Relaxed surfaces of ThBaLa2O8Rb4 (Cmce)

Miller indices refer to the conventional cell with roughly a = 7.7 Å, b = 13.2 Å, c = 13.0 Å. A slab's termination, or an adsorbate's site, needn't be the most stable one. Unless it was free, the lattice is the bulk crystal's, which may come from another functional.

A (001) slab (2 Ba, 4 La, 16 O, 8 Rb and 2 Th atoms), relaxed in r2SCAN:
32
Lattice="7.5434 0 0 -3.7351 6.5538 0 0 0 28.9841" pbc="T T F"
Rb -1.984 5.376 8.198
Rb -0.11 2.159 8.265
O 1.693 0.86 9.918
O -0.234 4.371 9.919
O 5.838 1.116 10.122
O 4.016 4.582 10.156
Ba 1.947 3.301 11.034
La 3.829 0.031 11.102
Th 0.02 0.009 11.315
La -1.853 3.287 11.344
O 3.89 2.042 12.381
O 1.951 5.64 12.369
O -0.04 2.031 12.493
O -1.854 5.565 12.452
Rb 1.959 1.136 14.423
Rb 5.685 1.092 14.531
Rb 0.046 4.369 14.453
Rb 3.863 4.413 14.561
O 3.785 2.288 16.532
O 1.864 5.308 16.491
O 0.046 2.363 16.615
O -1.75 5.319 16.604
La 3.786 0.01 17.641
Th 1.924 3.286 17.669
La -1.81 3.308 17.883
Ba 0.043 0.024 17.95
O 2.112 1.305 18.828
O 0.199 4.393 18.862
O 5.406 1.094 19.065
O 3.597 4.137 19.066
Rb 1.795 5.436 20.719
Rb 3.655 2.099 20.786

A (010) slab (4 Ba, 8 La, 32 O, 16 Rb and 4 Th atoms), relaxed in r2SCAN with the first 32 atoms held:
64
Lattice="7.5799 0 0 0 13.0841 0 0 0 30.0227" pbc="T T F"
O 2.114 1.202 12.271
O 5.466 1.202 12.271
O 1.676 5.34 12.271
O 5.904 5.34 12.271
Rb 1.895 9.813 12.278
Rb 5.685 9.813 12.278
Ba 0 0 13.375
Th 3.79 0 13.375
Th 0 6.542 13.375
Ba 3.79 6.542 13.375
Rb 1.895 3.271 14.472
Rb 5.685 3.271 14.472
O 1.676 7.744 14.48
O 5.904 7.744 14.48
O 2.114 11.882 14.48
O 5.466 11.882 14.48
O 3.79 1.192 15.456
O 0 5.35 15.456
Rb 0 9.808 15.55
Rb 3.79 9.818 15.55
O 0 1.218 15.73
O 3.79 5.324 15.73
La 1.895 0 16.636
La 5.685 0 16.636
La 1.895 6.542 16.636
La 5.685 6.542 16.636
O 0 7.76 17.542
O 3.79 11.866 17.542
Rb 0 3.266 17.722
Rb 3.79 3.276 17.722
O 3.79 7.734 17.817
O 0 11.892 17.817
Rb 1.895 3.271 8.136
Rb 5.685 3.271 8.136
O 3.79 1.239 9.247
O 0 5.303 9.247
O 0 1.353 9.353
O 3.79 5.189 9.353
La 1.885 0.117 10.184
La 5.695 0.117 10.184
La 1.905 6.425 10.184
La 5.675 6.425 10.184
O 3.79 7.668 11.006
O 0 11.958 11.006
Rb 0 3.264 11.339
Rb 3.79 3.278 11.339
O 0 7.64 11.354
O 3.79 11.987 11.354
Rb 1.895 9.813 18.659
Rb 5.685 9.813 18.659
O 1.701 1.098 18.765
O 5.879 1.098 18.765
O 2.089 5.444 18.765
O 5.491 5.444 18.765
Th 3.79 6.651 19.802
Th 0 12.976 19.802
Ba 0 6.582 19.935
Ba 3.79 13.044 19.935
O 2.166 7.884 20.735
O 5.414 7.884 20.735
O 1.624 11.742 20.735
O 5.956 11.742 20.735
Rb 0 9.793 21.876
Rb 3.79 9.833 21.876

A (110) slab (4 Ba, 8 La, 32 O, 16 Rb and 4 Th atoms), relaxed in r2SCAN with the first 30 atoms held:
64
Lattice="7.5434 0 0 0 13.0841 0 0 0 30.11" pbc="T T F"
O 3.941 11.866 12.233
Rb 0.004 3.271 12.329
Rb 3.785 3.276 12.324
O 3.703 7.734 12.371
O 0.107 7.744 12.522
Ba 1.904 0 13.417
La 5.676 0 13.417
Th 1.904 6.542 13.417
La 5.676 6.542 13.417
O 3.701 5.34 14.311
O 0.105 5.35 14.462
Rb 0.023 9.808 14.509
Rb 3.805 9.813 14.504
O 7.411 1.218 14.6
O 3.921 1.202 14.689
O 1.791 7.744 15.421
O 5.845 7.76 15.51
Rb 1.908 3.271 15.606
Rb 5.689 3.266 15.601
O 5.607 11.892 15.648
O 2.011 11.882 15.799
La 0.037 0 16.693
Th 3.808 0 16.693
La 0.037 6.542 16.693
Ba 3.808 6.542 16.693
O 5.605 1.202 17.588
O 2.009 1.192 17.739
Rb 1.927 9.818 17.786
Rb 5.709 9.813 17.781
O 1.772 5.324 17.877
Rb 3.776 9.685 8.087
Rb 0.013 9.646 8.19
O 2.067 7.88 9.276
O 5.501 7.895 9.29
O 5.769 11.841 9.28
O 1.777 11.751 9.369
Ba 0.01 6.454 10.07
La 3.793 6.642 10.232
Th 0.007 12.947 10.194
La 3.786 12.893 10.226
O 1.806 1.061 10.973
O 5.748 1.026 11.198
O 5.554 5.366 11.4
Rb 1.884 9.733 11.359
Rb 5.7 9.716 11.358
O 1.985 5.365 11.485
O 7.45 11.866 12.125
O 5.806 5.324 17.985
O 3.727 11.907 18.625
O 0.158 11.908 18.71
Rb 0.012 3.174 18.752
Rb 3.828 3.191 18.751
O 7.508 7.568 18.912
O 3.907 7.603 19.137
La 1.92 0.1 19.878
La 1.927 6.351 19.884
Th 5.705 6.405 19.916
Ba 5.702 12.996 20.04
O 3.936 5.209 20.741
O 3.645 1.338 20.834
O 0.211 1.353 20.82
O 7.487 5.299 20.83
Rb 5.699 3.104 21.92
Rb 1.936 3.143 22.023

A (001) slab (4 Ba, 8 La, 32 O, 16 Rb and 4 Th atoms), relaxed in r2SCAN with the first 36 atoms held:
64
Lattice="7.5434 0 0 -3.7351 6.5538 0 0 0 42.0682" pbc="T T F"
Rb 1.901 1.087 14.492
Rb 5.663 1.093 14.487
Rb 0.023 4.37 14.497
Rb 3.805 4.364 14.492
O -1.699 5.37 16.545
O 3.703 2.231 16.571
O 0.107 2.382 16.561
O 1.791 5.281 16.561
Ba 0 0 17.763
La 3.772 0 17.763
La -1.868 3.277 17.763
Th 1.904 3.277 17.763
O 5.507 1.183 18.981
O 2.017 1.273 18.965
O 3.701 4.171 18.965
O 0.105 4.322 18.955
Rb 0.004 2.19 21.034
Rb 3.785 2.184 21.029
Rb -1.854 5.461 21.039
Rb 1.908 5.467 21.034
O 1.797 0.894 23.103
O 5.744 1.045 23.113
O -0.132 4.46 23.087
O 3.921 4.55 23.103
Th 0 0 24.305
La 3.772 0 24.305
La -1.868 3.277 24.305
Ba 1.904 3.277 24.305
O -0.113 2.004 25.507
O 3.941 2.094 25.523
O -1.936 5.508 25.497
O 2.011 5.659 25.507
Rb 1.901 1.087 27.576
Rb 5.663 1.093 27.571
Rb 0.023 4.37 27.581
Rb 3.805 4.364 27.576
Rb -1.99 5.374 8.192
Rb -0.101 2.165 8.267
O 1.693 0.857 9.919
O -0.236 4.375 9.92
O 5.821 1.106 10.115
O 3.999 4.572 10.144
La 3.813 0.024 11.11
Ba 1.933 3.293 11.058
Th 0.007 0.003 11.302
La -1.864 3.281 11.329
O 3.885 2.044 12.393
O -1.882 5.547 12.441
O 1.948 5.637 12.381
O -0.063 2.02 12.48
O 3.758 2.27 29.627
O 1.841 5.297 29.588
O 0.044 2.36 29.687
O -1.754 5.32 29.675
La 3.775 0.004 30.739
Th 1.911 3.28 30.766
Ba 0.029 0.016 31.01
La -1.827 3.301 30.958
O 2.095 1.295 31.925
O 0.182 4.383 31.953
O 5.403 1.098 32.149
O 3.597 4.134 32.149
Rb 1.803 5.442 33.802
Rb 3.65 2.097 33.876
